Relaxed structures from a DFT study of Nb on Si's site in SiO2 (P3221)

They can include metastable forms, forms that only their symmetry keeps from distorting, and reference structures, such as a clean host or a free molecule. Many lattices were held, and may come from another functional. Learned potentials proposed many of the starting structures, and made any amorphous part.

A supercell with the defect (1 Nb, 96 O and 47 Si atoms, charge -1, net moment 2 μB), relaxed in HSE06:
144
Lattice="-12.2981 4.2602 0 -2.4596 -12.7805 0 7.3788 4.2602 10.8321" pbc="T T T"
Si -8.664 -6.195 0.038
Si -11.025 -1.993 0
Si -6.126 -2.046 0.013
Si -5.987 -10.557 0.086
O -7.111 -6.089 0.52
O -4.479 -10.518 0.649
O -11.93 -5.913 0.607
O -7.026 2.419 0.622
O -2.194 -6.008 0.663
O -9.585 -1.754 0.676
O -4.667 -1.798 0.65
O -11.992 2.48 0.65
O -4.653 -6.76 1.143
O -12.04 -2.516 1.142
O -2.176 -2.499 1.139
O -9.509 1.738 1.15
O -2.008 -11.076 1.194
O -7.139 -2.519 1.182
O -4.544 1.659 1.224
O -9.489 -6.473 1.412
Si -6.136 -6.517 1.728
Si -3.482 -10.919 1.825
Si -1.181 -6.506 1.814
Si -8.586 -2.251 1.841
Si -3.628 -2.262 1.791
Si -10.958 2.003 1.798
Si -6.017 1.955 1.797
Si -11.021 -6.377 1.859
O -11.553 -7.799 2.384
O -6.621 -7.853 2.479
O -1.706 -7.874 2.478
O -9.159 -3.582 2.537
O -4.121 -3.64 2.452
O 0.806 -3.614 2.478
O -1.52 0.493 2.51
O -6.549 0.586 2.459
O -6.084 -5.333 2.837
O -3.479 -9.768 2.947
O -1.077 -5.366 2.946
O -3.542 -1.127 2.934
O 1.438 -1.122 2.942
O -5.984 3.106 2.933
O -8.466 -1.116 2.981
O -11.105 -5.299 3.059
Si -2.633 -8.572 3.599
Si -7.538 -8.527 3.61
Si -5.102 -4.285 3.558
Si -0.144 -4.242 3.623
Si -7.492 -0.007 3.62
Si -2.583 -0.026 3.609
Si -9.939 4.299 3.569
Si -10.083 -4.225 3.696
O -3.701 -7.523 4.191
O -3.503 1.16 4.194
O -8.492 -7.429 4.302
O -5.989 -3.143 4.264
O -1.085 -3.107 4.273
O 1.409 1.114 4.298
O -8.396 1.16 4.255
O -10.995 -3.12 4.413
O -8.876 3.711 4.628
O -4.189 -4.992 4.679
O -1.691 -9.161 4.769
O -9.107 -4.92 4.779
O 0.78 -4.87 4.775
O -6.561 -0.644 4.775
O -1.745 -0.638 4.833
O -4.133 3.624 4.761
Si -3.68 -6.373 5.325
Si -8.411 2.349 5.344
Si -8.57 -6.287 5.434
Si -6.046 -2.025 5.427
Si -1.13 -1.991 5.443
Si -3.587 2.247 5.385
Si 1.305 2.257 5.434
Si 1.243 -6.212 5.53
O -2.173 -6.241 5.847
O 0.348 -1.667 5.985
O -6.95 2.531 5.996
O -2.133 2.488 6.03
O -7.115 -6.022 6.075
O -4.588 -1.795 6.072
O -9.566 -1.745 6.11
O 2.749 2.531 6.088
O -4.65 -6.785 6.545
O 2.875 -2.263 6.524
O -7.085 -2.507 6.564
O -2.101 -2.494 6.633
O -4.562 1.723 6.565
O 0.302 1.746 6.591
O -7.106 6.005 6.607
O 0.232 -6.638 6.709
Si 1.378 -2.227 7.113
Si -1.322 -6.561 7.197
Si -6.083 -6.508 7.218
Si -8.531 -2.255 7.231
Si -6.018 1.998 7.201
Si -1.165 1.971 7.216
Si -3.573 -2.261 7.253
Si 3.742 2.019 7.252
O 0.987 -3.696 7.545
O -1.725 -8.033 7.777
O -1.696 0.591 7.844
O -9.043 -3.636 7.882
O -4.11 -3.648 7.854
O -6.579 0.637 7.855
O 3.196 0.65 7.889
O -4.126 4.896 7.883
O -1.628 -5.472 8.301
O -5.981 -5.384 8.366
O 3.874 -5.401 8.386
O 1.362 -1.169 8.35
O -3.56 -1.12 8.395
O -5.965 3.116 8.364
O -1.137 3.061 8.403
O 3.838 3.136 8.407
Si 2.312 -8.499 9.047
Si -5.01 -4.275 9.027
Nb -0.184 -4.259 9.021
Si -7.501 0.004 9.024
Si -2.628 0.027 9.04
Si 2.268 -0.029 9.023
Si -0.166 4.204 8.998
Si -5.065 4.27 9.032
O -3.577 1.198 9.626
O 1.376 -7.364 9.688
O -5.925 -3.116 9.675
O 3.863 -3.122 9.671
O 1.316 1.075 9.706
O -1.091 5.339 9.667
O -6.015 5.407 9.662
O -1.604 -3.058 9.805
O -4.124 -4.931 10.195
O -6.584 -0.631 10.191
O 3.231 -0.635 10.167
O 0.766 3.587 10.165
O 5.72 3.646 10.193
O -4.159 3.667 10.22
O -1.712 -0.483 10.263
O 0.989 -4.829 10.494
Si -6.002 -1.993 10.825
Si 3.742 -2.009 10.828
Si 6.228 2.26 10.831
Si -1.112 6.474 10.811

A supercell with the defect (1 Nb, 96 O and 47 Si atoms, charge -1), relaxed in HSE06:
144
Lattice="-12.2981 4.2602 0 -2.4596 -12.7805 0 7.3788 4.2602 10.8321" pbc="T T T"
Si -6.032 -10.539 0.013
Si -8.533 -6.26 0.009
Si -10.992 -2.012 0.002
Si -6.073 -2.004 0.008
Si -8.575 2.293 0.002
O -12.013 2.433 0.613
O -7.111 2.546 0.632
O -4.58 -10.387 0.675
O -7.084 -6.006 0.67
O -2.149 -5.975 0.657
O -4.631 -1.773 0.681
O -9.542 -1.746 0.656
O -9.578 -6.726 1.135
O -4.612 -6.749 1.137
O -12.002 -5.53 1.081
O -4.64 1.804 1.145
O -11.989 -2.476 1.174
O -7.089 -2.504 1.155
O -2.175 -2.511 1.163
O -9.546 1.75 1.177
O -2.122 -11.387 1.365
Si -3.567 -10.897 1.841
Si -6.059 -6.521 1.798
Si -1.149 -6.509 1.804
Si -3.623 -2.293 1.831
Si -8.535 -2.239 1.813
Si -11.011 1.999 1.795
Si -6.094 2.051 1.781
Si -10.963 -6.405 1.913
O -6.572 -7.91 2.427
O -1.685 -7.889 2.418
O -11.565 -7.832 2.39
O -6.597 0.666 2.431
O -4.114 -3.694 2.461
O -9.036 -3.618 2.476
O 0.789 -3.635 2.475
O -1.798 0.591 2.528
O 1.324 -1.114 2.921
O -6.028 3.172 2.942
O -3.506 -9.711 2.956
O -5.991 -5.424 2.98
O -1.078 -5.408 2.983
O -3.596 -1.211 3.025
O -8.453 -1.104 2.957
O -10.655 -5.551 3.255
Si -10.052 4.318 3.526
Si -7.524 -8.494 3.592
Si -2.596 -8.544 3.571
Si -5.05 -4.295 3.634
Si -0.146 -4.267 3.624
Si -7.502 0.027 3.603
Si -9.851 -4.25 3.718
Si -2.694 -0.046 3.68
O -3.531 -7.397 4.21
O -8.414 -7.319 4.238
O 1.319 1.162 4.242
O -10.849 -3.136 4.313
O -5.969 -3.138 4.265
O -1.093 -3.136 4.267
O -3.643 1.08 4.33
O -8.411 1.167 4.282
O -6.546 -0.631 4.717
O -4.132 3.633 4.734
O -9.111 3.686 4.671
O -1.647 -9.107 4.753
O -4.145 -4.933 4.808
O 0.787 -4.893 4.781
O -1.762 -0.665 4.845
O -8.833 -4.758 4.866
Si -3.603 -6.326 5.411
Si 1.326 -6.256 5.445
Si -8.46 -6.226 5.427
Si -6.063 -2.002 5.409
Si -3.664 2.259 5.426
Si 1.294 2.28 5.397
Si -8.54 2.361 5.36
Si -1.206 -2.046 5.451
O -7.093 2.781 5.951
O -7.003 -6.096 6.079
O -2.159 -6.05 6.072
O -4.624 -1.757 6.086
O 0.246 -1.773 6.088
O -9.539 -1.711 6.106
O -2.209 2.49 6.073
O 2.747 2.491 6.051
O -4.58 -6.923 6.546
O -7.097 -2.485 6.541
O 2.756 -2.394 6.527
O -7.067 6.074 6.54
O 0.305 -6.772 6.582
O -2.2 -2.608 6.589
O -4.704 1.833 6.579
O 0.278 1.81 6.558
Si -6.19 2.122 7.119
Si -6.019 -6.658 7.221
Si -1.141 -6.513 7.234
Si -8.522 -2.25 7.246
Si 1.311 -2.225 7.209
Si -1.172 2.028 7.218
Si 3.775 2.017 7.195
Si -3.642 -2.298 7.252
O -6.948 0.769 7.505
O -4.163 4.753 7.823
O -1.655 -7.88 7.907
O 3.225 -7.895 7.853
O -4.221 -3.643 7.904
O 0.849 -3.613 7.883
O -1.65 0.64 7.87
O 3.278 0.631 7.852
O -5.898 -5.601 8.402
O -1.034 -5.372 8.369
O 3.85 -5.407 8.414
O -3.478 -1.154 8.371
O 1.375 -1.098 8.361
O -6.09 3.091 8.408
O 3.824 3.131 8.359
O -1.093 3.154 8.372
Si -7.47 0.061 8.867
Si 2.309 -8.523 9.019
Si -5.196 -4.285 9.039
Si -0.084 -4.255 9.036
Si -2.576 -0.003 9.024
Si 2.341 0.011 9.012
Si -5.105 4.212 9.019
Si -0.153 4.277 9.044
O -6.407 -3.324 9.45
O -6.147 -0.428 9.611
O -6.024 5.374 9.649
O 1.367 -7.401 9.683
O 3.913 -3.161 9.704
O -1.03 -3.136 9.701
O -3.501 1.137 9.677
O 1.415 1.148 9.674
O -1.085 5.416 9.688
O -4.231 -4.865 10.217
O 0.867 -4.89 10.174
O -1.62 -0.616 10.166
O 3.271 -0.645 10.15
O -4.16 3.612 10.177
O 0.775 3.632 10.196
O 5.678 3.601 10.174
Nb -6.045 -1.957 10.79
Si 3.797 -2.015 10.82
Si 6.203 2.228 10.817
